Relaxed point defects in NdAlO3 (R-3c)

Each is one defect in a periodic cell, named by the atoms that it adds and removes. Nearby atoms may have rearranged, and its site needn't be the most stable one. Unless it was free, the lattice is the bulk crystal's, which may come from another functional.

One interstitial Ni atom (Al16Nd16NiO48, charge +2), loosely relaxed in r2SCAN:
81
Lattice="-5.3349 3.0801 8.6093 -5.3349 -3.0801 -8.6093 0 -6.1602 8.6093" pbc="T T T"
Nd -5.326 -3.092 -5.346
Al -5.339 -6.155 -4.244
O -5.524 -4.564 -3.309
O -6.55 -2.081 -3.257
O -3.93 -2.435 -3.202
Al -5.39 -3.108 -2.163
Nd -3.049 -1.277 -1.364
O -6.844 -3.759 -1.203
Nd -5.355 -6.169 -1.068
O -4.165 -4.063 -1.059
Nd -7.985 -1.554 -1.06
O -5.32 -1.598 -0.994
Al -5.319 -9.195 0.009
Al -7.953 -4.645 -0.009
Al -2.689 -4.649 0.009
Ni -1.337 -2.301 0.01
O -2.787 -2.971 0.946
O -5.506 -7.64 0.989
O -6.48 -5.159 1.044
O -8.022 -3.006 1.009
O -3.856 -0.522 1.032
Nd -5.356 -3.056 1.073
O -9.176 -0.54 1.076
O -3.831 -5.473 1.203
O -1.181 -0.902 1.175
O -6.497 -0.844 1.22
Al -5.323 -6.159 2.141
Al -7.952 -1.497 2.18
Al -2.689 -1.52 2.184
O -6.819 -6.808 3.131
O -4.147 -2.209 3.101
O -4.151 -7.174 3.213
Nd -2.679 -4.626 3.241
O -1.461 -2.556 3.237
O -9.413 -2.171 3.215
Nd -5.346 -0.016 3.249
O -5.192 -4.683 3.331
Nd -7.918 -4.644 3.308
O -6.787 -2.522 3.271
O -2.507 -0.063 3.312
O -7.816 -0.042 3.326
Al -5.325 -3.062 4.317
Al -2.681 1.538 4.311
O -8.147 -6.081 5.295
Nd -5.421 -6.12 5.319
O -2.885 -6.077 5.265
O -5.5 -1.459 5.314
O -9.194 -3.594 5.415
O -3.846 -3.57 5.368
Nd -8.016 -1.513 5.36
Nd -2.659 -1.5 5.383
O -6.547 1.034 5.391
O -6.523 -3.956 5.494
O -1.187 -3.973 5.493
O -3.859 0.688 5.527
Al -2.676 -4.568 6.444
Al -5.317 -0.003 6.442
Al -8.018 -4.605 6.485
O -9.509 -5.293 7.424
O -4.205 -5.287 7.387
O -1.51 -5.623 7.54
Nd -5.343 -3.094 7.539
O -6.827 -0.62 7.452
O -6.862 -5.604 7.584
O -2.527 -3.16 7.648
O -7.836 -3.123 7.636
O -4.153 -1.004 7.596
O -5.22 1.446 7.683
Al -5.387 -6.12 8.634
O -5.478 -4.525 9.589
Nd -7.989 -4.59 9.701
Nd -2.663 -4.592 9.694
O -6.492 -2.062 9.691
O -3.802 -2.395 9.849
Nd -4.957 -0.246 9.987
Al -5.331 -3.117 10.791
O -6.82 -3.71 11.743
O -4.159 -4.113 11.867
O -5.122 -1.606 11.969
Al -8.003 -4.609 12.869
Nd -5.327 -3.063 13.99

One interstitial Ni atom (Al16Nd16NiO48, charge +4, atomic moments summing to 1.8 μB), loosely relaxed in r2SCAN:
81
Lattice="-5.3349 3.0801 8.6093 -5.3349 -3.0801 -8.6093 0 -6.1602 8.6093" pbc="T T T"
Nd -5.325 -3.085 -5.34
Al -5.328 -6.165 -4.247
O -5.517 -4.589 -3.289
O -6.561 -2.115 -3.262
O -3.931 -2.445 -3.218
Al -5.382 -3.109 -2.17
Nd -3.061 -1.267 -1.39
O -6.819 -3.76 -1.183
Nd -5.348 -6.174 -1.079
Nd -7.961 -1.555 -1.076
O -4.13 -4.025 -1.049
O -5.319 -1.588 -1.021
Al -5.316 -9.185 0.002
Al -7.952 -4.652 -0.013
O -2.718 -2.98 0.946
O -5.5 -7.659 0.996
O -6.495 -5.191 1.044
O -8.019 -3.034 1.022
O -3.863 -0.561 1.025
Nd -5.377 -3.07 1.077
O -1.205 -0.914 1.14
O -9.204 -0.594 1.051
O -3.842 -5.472 1.183
O -6.516 -0.864 1.185
Al -5.32 -6.171 2.135
Al -7.955 -1.514 2.172
Al -2.695 -1.517 2.197
O -6.803 -6.821 3.141
O -4.134 -2.232 3.093
O -4.133 -7.162 3.199
O -1.447 -2.551 3.223
O -9.406 -2.178 3.22
Nd -5.346 -0.029 3.221
Nd -7.901 -4.662 3.304
O -5.198 -4.687 3.315
Nd -2.694 -4.64 3.26
O -6.776 -2.511 3.263
O -2.507 -0.065 3.299
O -7.818 -0.036 3.292
Al -5.321 -3.069 4.306
Al -2.68 1.524 4.305
O -8.138 -6.098 5.297
Nd -5.436 -6.123 5.308
O -2.886 -6.091 5.27
Nd -8.011 -1.537 5.341
O -5.495 -1.48 5.312
O -9.203 -3.621 5.411
O -3.858 -3.595 5.365
Nd -2.655 -1.513 5.391
O -6.556 1.008 5.39
O -6.533 -3.964 5.471
O -1.2 -3.987 5.461
O -3.867 0.686 5.516
Al -2.675 -4.57 6.437
Al -5.306 -0.027 6.413
Al -8.016 -4.613 6.476
O -9.496 -5.309 7.428
O -4.182 -5.29 7.401
O -1.487 -5.608 7.532
Nd -5.333 -3.115 7.524
O -6.794 -0.63 7.472
O -6.843 -5.592 7.57
O -7.838 -3.124 7.614
O -2.521 -3.148 7.617
O -4.138 -0.984 7.584
O -5.281 1.436 7.665
Al -5.385 -6.131 8.624
Al -8.02 -1.599 8.609
Ni -6.668 0.769 8.61
O -5.48 -4.555 9.604
Nd -7.989 -4.608 9.692
Nd -2.667 -4.59 9.695
O -6.515 -2.097 9.689
O -3.82 -2.414 9.819
Nd -4.941 -0.277 10.001
Al -5.326 -3.134 10.785
O -6.8 -3.717 11.761
O -4.141 -4.108 11.854
O -5.116 -1.613 11.951
Al -8.008 -4.619 12.859
Nd -5.307 -3.066 13.962

One interstitial Ni atom (Al16Nd16NiO48), loosely relaxed in r2SCAN:
81
Lattice="-5.3349 3.0801 8.6093 -5.3349 -3.0801 -8.6093 0 -6.1602 8.6093" pbc="T T T"
Nd -5.338 -3.105 -5.388
Al -5.336 -6.159 -4.263
O -5.516 -4.602 -3.264
O -6.533 -2.102 -3.282
O -3.897 -2.484 -3.211
Al -5.367 -3.109 -2.162
Nd -2.93 -1.31 -1.358
O -6.844 -3.72 -1.188
Nd -7.974 -1.564 -1.103
Nd -5.361 -6.175 -1.05
O -4.181 -4.071 -1.028
O -5.261 -1.579 -1.045
Al -2.706 -4.675 0.014
Al -7.959 -4.638 -0.01
Ni -1.56 -2.429 0.136
O -6.478 -5.204 1.009
O -9.149 -0.596 1.029
O -3.824 -0.583 0.999
O -5.572 -7.731 1.083
O -3.845 -5.702 1.086
O -8.025 -3.053 1.056
Nd -5.364 -3.05 1.083
O -6.479 -0.886 1.192
O -1.124 -0.935 1.199
O -3.054 -3.243 1.265
Al -5.321 -6.183 2.13
Al -7.945 -1.513 2.17
Al -2.693 -1.546 2.182
O -6.82 -6.707 3.192
O -5.113 -4.622 3.227
Nd -2.655 -4.639 3.204
O -9.435 -2.139 3.204
O -4.164 -2.039 3.234
O -2.449 0.012 3.214
O -4.166 -7.157 3.25
Nd -7.969 -4.623 3.288
O -6.801 -2.511 3.292
O -1.488 -2.521 3.294
O -7.812 -0.018 3.265
Nd -5.346 0.009 3.278
Al -5.322 -3.056 4.312
Al -2.675 1.53 4.297
Nd -5.372 -6.147 5.313
O -2.875 -6.1 5.279
O -3.848 -3.607 5.345
O -6.54 1.009 5.342
O -8.21 -6.155 5.379
O -6.513 -4.063 5.417
O -9.174 -3.639 5.357
Nd -8.002 -1.522 5.392
O -5.555 -1.529 5.403
Nd -2.657 -1.525 5.353
O -3.853 0.529 5.382
O -1.177 -4.011 5.465
Al -2.673 -4.571 6.435
Al -8.006 -4.611 6.477
Al -5.343 0.037 6.486
O -4.169 -5.256 7.414
O -6.871 -0.661 7.409
O -4.974 1.663 7.383
O -9.48 -5.127 7.525
O -7.766 -3.097 7.538
Nd -5.346 -3.056 7.529
O -6.832 -5.599 7.58
O -1.493 -5.582 7.551
O -2.523 -3.112 7.581
O -4.161 -0.941 7.623
Al -5.349 -6.148 8.617
Al -5.321 3.057 8.592
Nd -7.966 -4.651 9.65
O -5.465 -4.575 9.621
Nd -2.655 -4.631 9.692
O -6.493 -2.101 9.652
O -3.81 -2.435 9.797
Nd -5.004 -0.158 9.884
Al -5.326 -3.103 10.767
O -6.817 -3.698 11.739
O -4.152 -4.068 11.874
O -5.135 -1.57 11.903
Al -8.006 -4.617 12.854
Nd -5.317 -3.059 14.02

One interstitial Ni atom (Al16Nd16NiO48, charge +1, atomic moments summing to 1 μB), loosely relaxed in r2SCAN:
81
Lattice="-5.3349 3.0801 8.6093 -5.3349 -3.0801 -8.6093 0 -6.1602 8.6093" pbc="T T T"
Nd -5.347 -3.096 -5.359
Al -5.336 -6.154 -4.244
O -5.536 -4.555 -3.32
O -6.549 -2.069 -3.252
O -3.921 -2.435 -3.19
Al -5.39 -3.106 -2.163
Nd -3.014 -1.3 -1.336
O -6.855 -3.756 -1.211
Nd -5.35 -6.174 -1.067
O -4.177 -4.076 -1.063
Nd -8.005 -1.558 -1.063
O -5.305 -1.605 -0.987
Al -5.32 -9.211 0.014
Al -7.957 -4.639 -0.006
Al -2.687 -4.633 0.003
Ni -1.337 -2.302 0.009
O -5.501 -7.612 0.967
O -8.036 -2.999 1.003
O -2.863 -3.026 1.007
O -3.854 -0.523 1.034
O -6.485 -5.147 1.052
Nd -5.337 -3.045 1.08
O -9.165 -0.528 1.081
O -3.831 -5.502 1.197
O -6.487 -0.848 1.228
O -1.172 -0.806 1.238
Al -5.322 -6.159 2.138
Al -7.952 -1.498 2.179
Al -2.675 -1.527 2.169
O -6.822 -6.807 3.127
O -4.154 -2.187 3.118
O -4.154 -7.179 3.214
Nd -2.679 -4.612 3.219
O -1.455 -2.559 3.235
O -9.42 -2.169 3.207
O -5.179 -4.685 3.334
Nd -7.93 -4.646 3.299
O -6.792 -2.534 3.27
O -2.522 -0.073 3.339
O -7.805 -0.05 3.336
Nd -5.333 -0.018 3.251
Al -5.321 -3.06 4.317
Al -2.685 1.537 4.308
O -8.162 -6.078 5.292
Nd -5.412 -6.119 5.325
O -2.892 -6.079 5.268
O -5.485 -1.45 5.288
O -9.187 -3.585 5.411
O -3.848 -3.574 5.375
Nd -7.995 -1.507 5.377
Nd -2.672 -1.507 5.374
O -6.55 1.036 5.39
O -6.519 -3.956 5.499
O -1.179 -3.98 5.495
O -3.852 0.664 5.508
Al -2.676 -4.569 6.444
Al -8.019 -4.604 6.488
Al -5.331 0.004 6.458
O -9.51 -5.262 7.43
O -4.201 -5.291 7.388
O -6.835 -0.717 7.389
O -1.509 -5.618 7.537
Nd -5.366 -3.064 7.542
O -6.855 -5.616 7.574
O -4.152 -1.001 7.591
O -5.143 1.501 7.621
O -7.841 -3.151 7.659
O -2.522 -3.165 7.659
Al -5.384 -6.126 8.632
O -5.485 -4.52 9.576
Nd -7.992 -4.591 9.693
Nd -2.64 -4.619 9.694
O -6.497 -2.067 9.698
O -3.805 -2.394 9.847
Nd -4.99 -0.225 9.962
Al -5.33 -3.115 10.791
O -6.827 -3.704 11.74
O -4.159 -4.11 11.861
O -5.116 -1.605 11.968
Al -8.006 -4.61 12.87
Nd -5.326 -3.071 14.018

One interstitial Ni atom (Al16Nd16NiO48, charge +3, atomic moments summing to 0.9 μB), loosely relaxed in r2SCAN:
81
Lattice="-5.3349 3.0801 8.6093 -5.3349 -3.0801 -8.6093 0 -6.1602 8.6093" pbc="T T T"
Nd -5.332 -3.076 -5.334
Al -5.336 -6.156 -4.239
O -5.51 -4.567 -3.299
O -3.932 -2.434 -3.21
O -6.557 -2.091 -3.249
Al -5.385 -3.105 -2.16
Nd -3.06 -1.26 -1.38
O -6.831 -3.761 -1.192
Nd -5.354 -6.165 -1.074
Nd -7.97 -1.552 -1.06
O -4.142 -4.037 -1.045
O -5.337 -1.586 -1.006
Al -5.323 -9.173 0.013
Al -7.953 -4.643 -0.01
Ni -1.336 -2.302 0.008
O -2.719 -2.959 0.937
O -5.503 -7.638 0.997
O -6.49 -5.171 1.047
O -8.005 -3.019 1.022
O -3.857 -0.537 1.03
Nd -5.369 -3.051 1.076
O -9.2 -0.567 1.062
O -3.836 -5.46 1.201
O -1.189 -0.899 1.176
O -6.511 -0.843 1.209
Al -5.323 -6.156 2.144
Al -7.955 -1.5 2.176
Al -2.694 -1.503 2.2
O -6.812 -6.811 3.139
O -4.143 -2.218 3.094
O -4.141 -7.158 3.21
O -1.459 -2.543 3.237
O -9.409 -2.172 3.225
Nd -5.354 -0.014 3.232
Nd -7.901 -4.656 3.319
O -5.197 -4.677 3.325
Nd -2.686 -4.631 3.253
O -6.783 -2.514 3.265
O -2.51 -0.057 3.314
O -7.83 -0.037 3.315
Al -5.325 -3.062 4.313
Al -2.681 1.538 4.313
O -8.143 -6.087 5.302
Nd -5.44 -6.109 5.308
O -2.889 -6.078 5.268
O -5.495 -1.466 5.312
O -9.201 -3.606 5.415
O -3.853 -3.58 5.368
Nd -8.01 -1.528 5.35
Nd -2.652 -1.509 5.394
O -6.547 1.02 5.389
O -6.529 -3.953 5.487
O -1.194 -3.972 5.483
O -3.863 0.695 5.533
Al -2.674 -4.563 6.443
Al -5.313 -0.021 6.426
Al -8.018 -4.607 6.482
O -9.505 -5.304 7.425
O -4.192 -5.294 7.391
O -6.818 -0.625 7.45
O -1.501 -5.61 7.544
Nd -5.343 -3.107 7.527
O -6.851 -5.592 7.579
O -2.536 -3.155 7.643
O -7.839 -3.125 7.629
O -4.15 -0.988 7.596
O -5.287 1.434 7.69
Al -5.388 -6.121 8.636
Al -8.018 -1.591 8.614
O -5.47 -4.529 9.593
Nd -7.987 -4.598 9.7
Nd -2.664 -4.577 9.71
O -6.505 -2.074 9.691
O -3.814 -2.39 9.845
Nd -4.947 -0.265 10.006
Al -5.333 -3.121 10.792
O -6.813 -3.711 11.752
O -4.153 -4.104 11.868
O -5.117 -1.607 11.968
Al -8.006 -4.608 12.864
Nd -5.321 -3.053 13.982
